Relaxed surfaces of CaMgGe2O6 (C2/c)

Miller indices refer to the conventional cell with roughly a = 10.2 Å, b = 9.0 Å, c = 5.4 Å, beta = 105.0°. A slab's termination, or an adsorbate's site, needn't be the most stable one. Unless it was free, the lattice is the bulk crystal's, which may come from another functional.

A (110) slab (4 Ca, 8 Ge, 4 Mg and 24 O atoms), relaxed in r2SCAN:
40
Lattice="5.4309 0 0 1.3325 6.6235 0 0 0 27.993" pbc="T T F"
O 3.465 3.657 7.486
O 2.016 0.072 8.036
Mg 2.703 1.994 8.191
Ge 3.662 5.037 8.444
O 0.984 2.513 8.901
O 5.235 5.177 9.356
Ca 0.179 0.496 9.535
O 3.726 1.856 9.881
Ge 0.943 3.89 9.908
O 2.48 4.855 9.891
O 1.719 0.579 11.481
Ge 3.253 1.515 11.494
O 5.952 3.606 11.55
O 4.443 0.202 11.864
Ca 4.06 4.843 11.934
O 3.164 2.78 12.661
Ge 0.521 0.347 12.833
Mg 1.359 3.559 13.405
O 2.266 5.409 13.391
O 0.441 1.701 13.888
O 4.99 4.345 14.105
O 3.165 0.637 14.602
Mg 4.072 2.488 14.588
Ge 4.91 5.699 15.16
O 2.267 3.267 15.332
Ca 1.371 1.204 16.059
O 6.418 5.844 16.129
O 4.909 2.44 16.443
Ge 2.178 4.531 16.499
O 3.712 5.467 16.512
O 2.951 1.191 18.102
Ge 4.488 2.156 18.085
O 1.705 4.19 18.112
Ca 5.252 5.55 18.458
O 0.196 0.869 18.637
O 4.447 3.533 19.092
Ge 1.768 1.009 19.549
Mg 2.728 4.052 19.802
O 3.415 5.974 19.957
O 1.965 2.389 20.507

A (11-1) slab (6 Ca, 12 Ge, 6 Mg and 36 O atoms), relaxed in r2SCAN:
60
Lattice="6.7562 0 0 -0.2424 7.7852 0 0 0 28.177" pbc="T T F"
O 6.145 0.09 7.846
O 2.36 1.11 8.124
O 0.372 2.813 8.089
Mg 4.218 0.533 8.308
Ge 0.675 1.079 8.403
O 4.851 4.798 8.359
Ge 5.723 3.466 8.952
O 1.658 5.87 9.016
Ca 2.583 3.547 9.079
O 4.614 2.19 9.318
Ca 6.14 6.287 9.601
O 4.025 7.342 10.008
O 0.263 0.851 10.275
Ge 2.726 6.2 10.327
O -0.073 4.056 10.362
O 3.329 4.705 10.935
Mg 4.553 1.247 11.154
O 2.665 2.015 11.256
Ge 1.46 0.852 11.592
O 1.729 6.946 11.644
Ge 6.332 4.005 12.095
O 5.083 2.842 12.342
O 5.895 5.734 12.378
Mg 3.027 3.603 12.556
O 4.504 0.167 12.857
O 1.039 3.898 12.976
O 0.816 0.964 13.251
Ge 4.652 6.399 13.464
O 3.413 5.264 13.827
Ca 1.187 6.09 13.817
O 3.101 2.522 14.35
Ca 5.327 1.695 14.36
Ge 1.861 1.386 14.713
O 5.698 6.821 14.926
O 5.475 3.887 15.201
O 2.01 7.618 15.32
Mg 3.487 4.182 15.621
O 0.619 2.051 15.799
O 1.431 4.943 15.835
Ge 0.182 3.78 16.082
O 4.785 0.839 16.533
Ge 5.053 6.933 16.585
O 3.849 5.77 16.921
Mg 1.961 6.538 17.023
O 3.184 3.08 17.242
Ge 3.788 1.585 17.85
O 6.587 3.729 17.815
O 6.25 6.934 17.902
O 2.489 0.443 18.169
Ca 0.374 1.499 18.576
O 1.899 5.595 18.859
Ca 3.931 4.238 19.098
O 4.856 1.915 19.161
Ge 0.791 4.319 19.225
O 1.663 2.987 19.818
Ge 5.838 6.706 19.774
Mg 2.296 7.252 19.869
O 6.142 4.972 20.088
O 4.154 6.675 20.052
O 0.369 7.695 20.331

A (22-1) slab (8 Ca, 16 Ge, 8 Mg and 48 O atoms), relaxed in r2SCAN with the first 34 atoms held:
80
Lattice="6.7562 0 0 -1.3134 11.5307 0 0 0 26.6874" pbc="T T F"
O 3.12 2.443 11.105
Ca 5.334 1.636 11.395
O 5.518 3.995 11.398
Ge 5.222 7.276 11.385
O 1.504 5.136 11.517
Mg 3.514 4.426 11.598
Ge 3.511 10.014 11.7
Ge 1.932 1.517 11.941
Mg 1.929 7.105 12.043
O 3.939 6.395 12.123
O -0.075 7.536 12.243
Ca 0.109 9.894 12.245
Ge 0.221 4.255 12.256
O 2.323 9.088 12.536
O 0.689 2.561 12.701
O 4.557 10.994 12.81
O 2.419 0.338 13.084
O 3.266 4.029 13.604
O -0.185 4.903 13.877
O 4.997 1.806 13.986
O 2.049 6.809 14.152
Ge 5.465 0.112 14.431
Ca 4.263 6.003 14.442
O 4.447 8.361 14.445
Mg 2.443 8.792 14.645
O 0.433 9.502 14.564
Ge 3.754 2.85 14.746
Ge 0.861 5.883 14.988
Mg 0.858 11.471 15.089
O 2.868 10.761 15.17
O 0.167 0.372 15.289
Ca 0.351 2.73 15.292
Ge -0.85 8.621 15.303
O 2.565 1.924 15.583
O 3.819 6.921 7.604
O 5.755 4.727 7.903
O 0.495 7.868 7.897
Ca 5.088 8.769 8.23
O 2.93 9.662 8.168
O 5.283 11.191 8.319
O 2.657 0.816 8.483
Ge 4.443 5.767 8.643
Ge 6.141 3.26 8.716
Mg 3.267 11.498 8.677
Ge 1.646 8.737 8.857
O 4.965 2.079 8.976
O 1.033 3.297 8.962
Ca 1.175 5.879 9.021
Mg 2.917 2.669 9.133
Ge 0.004 11.475 9.159
O 3.375 4.63 9.41
O 5.583 6.572 9.794
O 0.544 9.9 9.789
O 2.162 7.584 10.08
O 3.062 11.28 10.634
O 0.84 0.733 10.741
O 4.769 8.984 10.955
O -0.397 6.913 15.732
O 4.846 3.634 15.946
O 1.31 4.617 16.053
O 2.209 8.313 16.607
O 3.828 5.997 16.899
O 5.545 9.325 16.894
O 0.996 11.267 17.277
Ge 4.368 4.422 17.529
Mg 2.768 1.697 17.554
O 4.652 1.07 17.725
O 0.721 2.287 17.711
Ca 3.197 10.018 17.667
Ge 2.726 7.16 17.83
Ge 6.3 1.106 17.971
Mg 1.105 4.399 18.01
Ge -0.071 10.13 18.045
O 3.028 3.55 18.204
O 5.845 4.707 18.369
O 1.442 6.235 18.519
Ca -0.716 7.128 18.458
O 3.877 8.029 18.79
O 5.373 11.17 18.785
O 0.553 8.976 19.084

A (112) slab (10 Ca, 20 Ge, 10 Mg and 60 O atoms), relaxed in r2SCAN with the first 42 atoms held:
100
Lattice="6.7562 0 0 -2.7285 15.2834 0 0 0 27.9353" pbc="T T F"
O 3.898 1.361 11.59
O 3.343 5.866 11.748
Mg 3.463 7.992 11.872
O 5.775 4.284 11.993
Ge 0.17 8.661 11.99
O 3.215 10.023 12.107
O -2.008 12.285 12.125
O 3.059 14.656 12.167
O -1.289 7.827 12.319
Ca 6.112 1.715 12.371
Ge 2.71 2.269 12.446
Ge 3.703 11.257 13.19
O 0.945 5.698 13.318
Ca 0.3 11.81 13.266
O 1.664 1.24 13.512
O 3.197 3.503 13.529
O 0.624 14.153 13.47
Ge -0.514 4.864 13.646
O 0.638 9.241 13.643
Mg 2.949 5.534 13.764
O 3.069 7.66 13.889
O 2.514 12.165 14.046
Mg 2.634 14.291 14.171
O -1.81 10.583 14.292
Ge -0.659 14.96 14.289
O 5.115 1.038 14.406
O -0.108 3.301 14.423
O 4.959 5.671 14.465
O -2.118 14.126 14.617
Ca 5.283 8.014 14.669
Ge 1.881 8.568 14.745
Ge 5.602 2.272 15.489
Ca 2.2 2.826 15.565
O 0.117 11.997 15.617
O 2.524 5.169 15.769
O 0.835 7.539 15.811
O 2.368 9.802 15.828
O 2.537 0.257 15.942
Ge -1.343 11.163 15.945
Mg 2.12 11.833 16.063
O 2.241 13.959 16.188
O 4.414 3.18 16.345
O -2.629 14.899 7.518
O -0.059 8.304 8.644
Ca -0.676 14.371 8.626
O 2.207 1.452 8.875
Ge 3.172 14.968 8.893
O -0.628 12.013 9.122
O 0.538 3.99 9.159
O 1.999 10.576 9.305
O 1.481 15.003 9.263
Ge 5.372 7.633 9.406
Mg 1.761 8.681 9.35
Ge 0.957 2.403 9.546
Mg 3.992 1.791 9.631
O 3.845 8.37 9.655
O 6.214 1.331 9.78
O 3.788 13.492 9.794
O 3.796 3.714 9.95
O 5.589 6.017 9.926
Ca 4.16 11.059 10.01
Ge 0.679 11.424 10.077
Ge 4.517 4.907 10.894
Ca 1.139 5.212 10.931
O 1.443 7.835 11.12
O -0.24 10.172 11.146
O -0.895 14.709 11.05
O 1.247 12.512 11.291
O 1.345 2.735 11.381
Ge -2.346 13.892 11.414
Mg 1.077 14.517 11.452
Mg 4.506 5.307 16.483
Ge 1.173 5.933 16.521
O 0.211 1.806 16.554
O 4.336 7.313 16.644
O -0.933 9.653 16.789
O 4.141 11.989 16.815
O -0.278 5.115 16.885
Ca -2.312 14.612 17.004
Ge 1.067 14.917 17.041
Ge 4.904 8.4 17.859
Ca 1.423 8.765 17.925
O 4.516 0.827 17.985
O -0.006 13.808 18.009
O 1.796 6.333 18.141
O 2.098 3.21 18.155
Mg 4.32 2.75 18.304
O 1.738 11.454 18.28
Ge 0.598 2.138 18.389
Ge 0.211 12.191 18.53
O 3.584 9.248 18.63
Mg 3.822 11.143 18.585
O 4.102 4.821 18.672
O 1.018 0.551 18.776
O -0.545 7.811 18.813
Ge 2.411 4.856 19.042
O 6.105 3.089 19.06
Ca -0.497 5.453 19.309
O -1.114 11.521 19.291
O 1.456 4.925 20.417

A (010) slab (6 Ca, 12 Ge, 6 Mg and 36 O atoms), relaxed in r2SCAN:
60
Lattice="5.4309 0 0 2.6649 9.7667 0 0 0 28.6831" pbc="T T F"
O 5.143 1.422 7.517
O 5.668 8.345 7.517
Ca 1.358 0 8.057
Ge 4.483 2.148 8.888
Ge 6.328 7.618 8.888
O 4.317 3.852 9.1
O 6.494 5.915 9.1
O 2.848 1.448 9.39
Mg 2.69 4.883 9.388
O 2.532 8.319 9.39
O 5.566 1.412 10.208
O 5.245 8.354 10.208
Mg 5.406 4.883 10.625
Ge 1.733 2.041 10.701
O 1.709 3.773 10.69
O 3.671 5.994 10.69
Ge 3.647 7.726 10.701
Ca 4.073 0 11.6
O 4.525 3.607 12.012
O 6.286 6.16 12.012
O 2.222 1.274 12.149
O 3.158 8.493 12.149
Ca 2.69 4.883 12.645
Ge 4.962 2.786 13.445
Ge 5.85 6.981 13.445
Mg 1.358 0 13.534
O 5 1.064 13.537
O 5.812 8.703 13.537
O 1.065 3.495 14.052
O 4.316 6.272 14.052
O 3.78 3.495 14.631
O 7.031 6.272 14.631
Mg 4.073 0 15.149
O 2.284 1.064 15.146
O 3.096 8.703 15.146
Ge 2.246 2.786 15.238
Ge 3.134 6.981 15.238
Ca 5.406 4.883 16.038
O 4.937 1.274 16.535
O 5.874 8.493 16.535
O 1.81 3.607 16.671
O 3.571 6.16 16.671
Ca 1.358 0 17.083
Ge 4.448 2.041 17.982
O 4.425 3.773 17.993
O 6.387 5.994 17.993
Ge 6.363 7.726 17.982
Mg 2.69 4.883 18.058
O 2.851 1.412 18.475
O 2.53 8.354 18.475
O 5.564 1.448 19.294
Mg 5.406 4.883 19.295
O 5.247 8.319 19.294
O 1.602 3.852 19.583
O 3.778 5.915 19.583
Ge 1.768 2.148 19.795
Ge 3.613 7.618 19.795
Ca 4.073 0 20.626
O 2.428 1.422 21.166
O 2.953 8.345 21.166

A (21-1) slab (12 Ca, 24 Ge, 12 Mg and 72 O atoms), relaxed in r2SCAN with the first 46 atoms held:
120
Lattice="10.4685 0 0 -4.2525 12.0207 0 0 0 27.4792" pbc="T T F"
Ge 0.289 2.431 11.629
Ca -2.058 11.871 11.645
O 7.871 4.689 11.822
O -1.655 7.332 11.885
Ca 8.274 0.15 12.062
Ge 5.927 9.589 12.078
O 6.784 1.967 12.324
O 1.754 2.04 12.424
Mg 6.961 6.447 12.463
O 1.905 11.192 12.51
O 1.636 8.257 12.621
O 9.433 2.402 12.837
Ge 7.831 3.248 12.767
Ge 4.337 4.116 12.826
O 2.735 4.962 12.756
O 6.28 11.127 12.972
Mg 5.207 0.916 13.13
O 6.01 8.192 13.083
O -0.054 5.324 13.169
O 5.384 5.396 13.269
Ca 3.894 7.214 13.531
Ge 1.988 9.795 13.515
O 3.354 0.032 13.708
O 4.297 2.675 13.771
Ca -0.495 7.513 13.948
Ge 1.411 4.932 13.964
O -1.985 9.331 14.21
Mg 2.444 1.79 14.349
O 3.453 9.403 14.311
O 7.857 6.535 14.396
O 7.587 3.6 14.507
O 8.687 0.305 14.643
O 0.664 9.765 14.723
Ge -0.938 10.612 14.653
Ge 6.036 11.479 14.712
O 1.763 6.47 14.858
O 1.493 3.535 14.969
Mg 6.906 8.28 15.017
O 5.897 0.667 15.055
O 0.867 0.739 15.155
Ca -0.623 2.557 15.417
Ge 7.94 5.138 15.401
O 5.054 7.395 15.595
O 5.996 10.039 15.657
Ca 5.457 2.856 15.834
Ge 7.362 0.275 15.85
O 7.075 7.442 7.49
O -0.084 2.059 8.086
Ca 6.838 9.713 8.35
O 5.218 11.34 8.574
Ge 7.924 6.903 8.825
O 4.794 8.622 8.793
Ge 0.162 0.603 8.953
O 5.323 2.219 8.992
Mg -0.858 3.552 8.951
O 4.413 5.534 8.979
O -1.767 5.391 9.184
O -2.615 11.722 9.163
O -1.575 8.344 9.263
Ge 6.819 1.49 9.469
O 7.896 2.759 9.473
Mg 3.858 10.197 9.457
O 2.493 2.673 9.614
Ge 4.813 7.103 9.553
Ca 6.359 4.486 9.782
O 2.002 9.377 9.949
O 2.678 11.902 9.912
Ge 3.966 2.169 10.214
Ca 2.468 4.861 10.153
O 6.515 6.784 10.232
O 0.961 6.59 10.454
O 0.164 3.872 10.641
O -0.283 0.998 10.741
Mg 1.022 10.934 10.727
Ge 1.974 7.92 10.866
O -3.217 9.632 10.928
O 3.637 7.184 10.991
Ge -1.629 8.788 10.958
O 4.337 0.739 11.123
O 4.576 3.665 11.125
Mg -0.693 5.601 11.247
O -0.564 10.037 11.423
O 4.439 10.038 11.363
O -1.04 4.689 16.116
O 3.963 4.691 16.056
Mg 4.092 9.126 16.232
O 3.314 1.968 16.356
O -1.178 11.062 16.354
Ge 5.028 5.939 16.521
O -0.239 7.544 16.488
O 6.616 5.095 16.551
Ge 1.425 6.808 16.614
O 7.934 1.708 16.738
Mg 2.376 3.793 16.753
O 3.235 10.856 16.838
O 2.438 8.137 17.025
O 7.352 7.943 17.247
Ge 3.685 0.537 17.265
Ca 0.93 9.866 17.327
O 1.397 5.35 17.53
O 0.721 2.826 17.568
Ca -2.96 10.242 17.697
O 5.158 0.033 17.866
Ge -1.415 7.624 17.927
Ge 0.832 1.216 18.01
Mg -0.459 4.53 18.022
O 5.971 11.969 18.006
O 4.973 6.383 18.216
O 6.013 3.006 18.316
O 5.166 9.336 18.295
O 2.328 0.488 18.487
Ge 7.489 2.104 18.526
O -1.015 9.193 18.5
Mg 4.257 11.175 18.528
O -1.395 6.106 18.686
Ge 5.943 7.824 18.654
O 8.649 3.388 18.905
Ca 7.029 5.014 19.13
O 7.735 0.647 19.393
O 6.792 7.285 19.989

A (011) slab (10 Ca, 20 Ge, 10 Mg and 60 O atoms), relaxed in r2SCAN:
100
Lattice="10.1238 0 0 -1.4296 10.3704 0 0 0 26.5551" pbc="T T F"
O 1.088 3.042 7.402
O 5.93 7.591 8.191
Mg 4.417 8.669 8.37
Ca 9.74 1.769 8.475
O 1.351 0.092 8.619
Ge 2.083 3.561 8.633
O 8.616 3.899 8.722
O 2.793 5.204 8.713
Ca 8.876 8.432 8.65
O 0.228 6.535 8.814
O 7.261 10.154 8.835
O 6.367 2.109 8.873
O 2.724 8.083 8.923
O 5.801 4.88 9.119
Ge 1.875 6.626 9.232
O 3.358 2.664 9.341
Ge 7.034 3.61 9.277
Ge 6.235 6.554 9.51
Mg 4.756 1.318 9.712
O 4.572 9.934 9.827
Mg 9.366 5.258 9.968
O 7.882 6.705 10.014
O 0.863 3.754 10.209
Ge 6.284 10.138 10.246
Ge 0.347 10.282 10.279
O 3.417 0.194 10.826
Ca 4.061 4.365 10.76
O -0.265 8.725 10.754
O 5.078 6.818 10.878
O 2.222 6.441 11.034
O 0.709 1.106 11.163
O 7.963 1.297 11.186
O 7.358 3.926 11.156
Ca 3.231 8.678 11.32
O 5.16 2.276 11.435
O 6.855 9.11 11.519
Ge 1.178 2.734 11.625
Mg 8.376 7.791 11.742
Ge 6.799 2.408 11.871
O -0.472 5.996 11.939
O 2.749 2.992 12.251
Ge 1.145 6.348 12.449
Mg 3.878 1.243 12.616
Ge 5.453 6.522 12.63
O 4.859 4.93 12.868
O 3.989 10.289 12.885
Ca 9.118 0.412 13.037
O -0.028 2.914 12.964
O 7.102 6.784 13.047
O 1.484 7.986 13.148
O 4.351 7.679 13.407
Ca 8.27 4.882 13.518
O 8.857 8.881 13.508
O 7.293 2.38 13.592
O 2.406 0.364 13.687
O 1.846 5.375 13.67
Mg 3.387 4.051 13.939
Ge 0.382 9.143 13.925
Ge 4.69 9.316 14.107
O 4.515 2.303 14.304
O 6.307 9.669 14.616
Ge 0.465 2.886 14.684
Mg 7.582 7.874 14.813
Ge 6.087 2.56 14.93
O 9.104 6.555 15.036
O 2.105 3.018 15.12
Ca 2.604 6.986 15.235
O -0.094 1.368 15.399
O 9.425 3.997 15.369
O 6.556 4.189 15.392
O 3.613 9.223 15.522
O 3.848 5.1 15.729
O 0.757 8.847 15.678
Ca 3.203 0.929 15.795
O 6.1 6.94 15.801
O 6.401 1.54 16.346
Ge 5.488 5.383 16.276
Ge -0.449 5.526 16.309
O 8.076 8.96 16.541
Mg 8.022 0.036 16.587
O 1.263 5.731 16.728
Mg 2.508 3.976 16.843
Ge -0.4 9.111 17.045
O 3.907 2.631 17.214
Ge 0.23 1.684 17.278
Ge 3.96 9.039 17.323
O 1.463 0.414 17.436
O 3.111 7.582 17.632
O 0.898 3.185 17.683
O 8.697 5.511 17.72
O 5.607 9.13 17.741
O 4.472 0.091 17.842
O 8.772 1.395 17.833
Ge 5.182 1.733 17.922
O 5.913 5.202 17.936
Ca 7.083 7.232 17.905
Ca 7.648 3.525 18.08
Mg 1.418 6.996 18.185
O -0.095 8.074 18.364
O 6.176 2.252 19.153

A (101) slab (10 Ca, 20 Ge, 10 Mg and 60 O atoms), relaxed in r2SCAN with the first 48 atoms held:
100
Lattice="8.9496 0 0 0 12.6859 0 0 0 27.189" pbc="T T F"
Ca 2.732 0.278 11.504
Mg 8.157 0.278 11.504
O 0.816 1.679 11.468
O 3.659 5.219 11.54
Ca 1.743 6.621 11.504
Mg 5.267 6.621 11.504
O 3.659 8.022 11.468
O 0.816 11.562 11.54
O 6.832 1.842 11.691
O 6.593 8.185 11.691
O 0.255 4.503 11.899
O 4.219 10.846 11.899
Ge 5.362 2.188 12.5
Ge 8.062 8.531 12.5
Ge 0.887 2.978 12.598
Ge 3.587 9.321 12.598
O 4.73 0.663 13.199
O 8.694 7.005 13.199
O 2.357 3.323 13.407
O 2.118 9.666 13.407
O 5.29 3.487 13.631
Mg 3.683 4.888 13.594
Ca 7.207 4.888 13.594
O 5.29 6.289 13.558
O 8.134 9.829 13.631
Mg 0.792 11.231 13.594
Ca 6.218 11.231 13.594
O 8.134 12.632 13.558
O 2.118 0.109 13.782
O 2.357 6.452 13.782
O 8.694 2.77 13.99
O 4.73 9.113 13.99
Ge 3.587 0.455 14.591
Ge 0.887 6.798 14.591
Ge 8.062 1.245 14.689
Ge 5.362 7.588 14.689
O 0.255 5.273 15.29
O 4.219 11.615 15.29
O 6.593 1.59 15.498
O 6.832 7.933 15.498
O 3.659 4.556 15.649
O 0.816 10.899 15.649
O 3.659 1.754 15.721
Ca 1.743 3.155 15.685
Mg 5.267 3.155 15.685
O 0.816 8.097 15.721
Ca 2.732 9.498 15.685
Mg 8.157 9.498 15.685
O 7.012 6.063 8.072
O 6.412 12.406 8.072
Ge 5.773 5.481 9.039
Ge 7.652 11.824 9.039
O 4.831 3.976 9.078
O 8.593 10.319 9.078
Ca 6.001 1.694 9.367
O 8.039 3.414 9.381
Ca 7.424 8.037 9.367
O 5.386 9.757 9.381
O 8.628 0.509 9.489
O 4.796 6.852 9.489
Mg 0.595 2.242 9.565
Mg 3.88 8.585 9.565
O 2.074 3.501 9.675
O 2.401 9.844 9.675
O 4.331 0.011 9.937
O 0.144 6.354 9.937
Ge 8.326 4.86 10.27
Ge 5.098 11.203 10.27
Ge 3.561 3.886 10.392
Ge 0.914 10.229 10.392
O 6.614 5.284 10.791
O 6.81 11.627 10.791
O 4.18 2.402 11.178
O 0.295 8.745 11.178
O 0.295 1.03 16.011
O 4.18 7.373 16.011
O 6.614 4.491 16.398
O 6.81 10.834 16.398
Ge 3.561 5.889 16.797
Ge 0.914 12.232 16.797
Ge 8.326 4.915 16.919
Ge 5.098 11.258 16.919
O 0.144 3.421 17.252
O 4.331 9.764 17.252
O 2.074 6.274 17.514
O 2.401 12.617 17.514
Mg 3.88 1.19 17.624
Mg 0.595 7.533 17.624
O 4.796 2.923 17.7
O 8.628 9.266 17.7
O 5.386 0.018 17.808
Ca 7.424 1.738 17.822
O 8.039 6.361 17.808
Ca 6.001 8.081 17.822
Ge 5.773 4.294 18.15
O 4.831 5.8 18.111
Ge 7.652 10.637 18.15
O 8.593 12.143 18.111
O 7.012 3.713 19.117
O 6.412 10.056 19.117
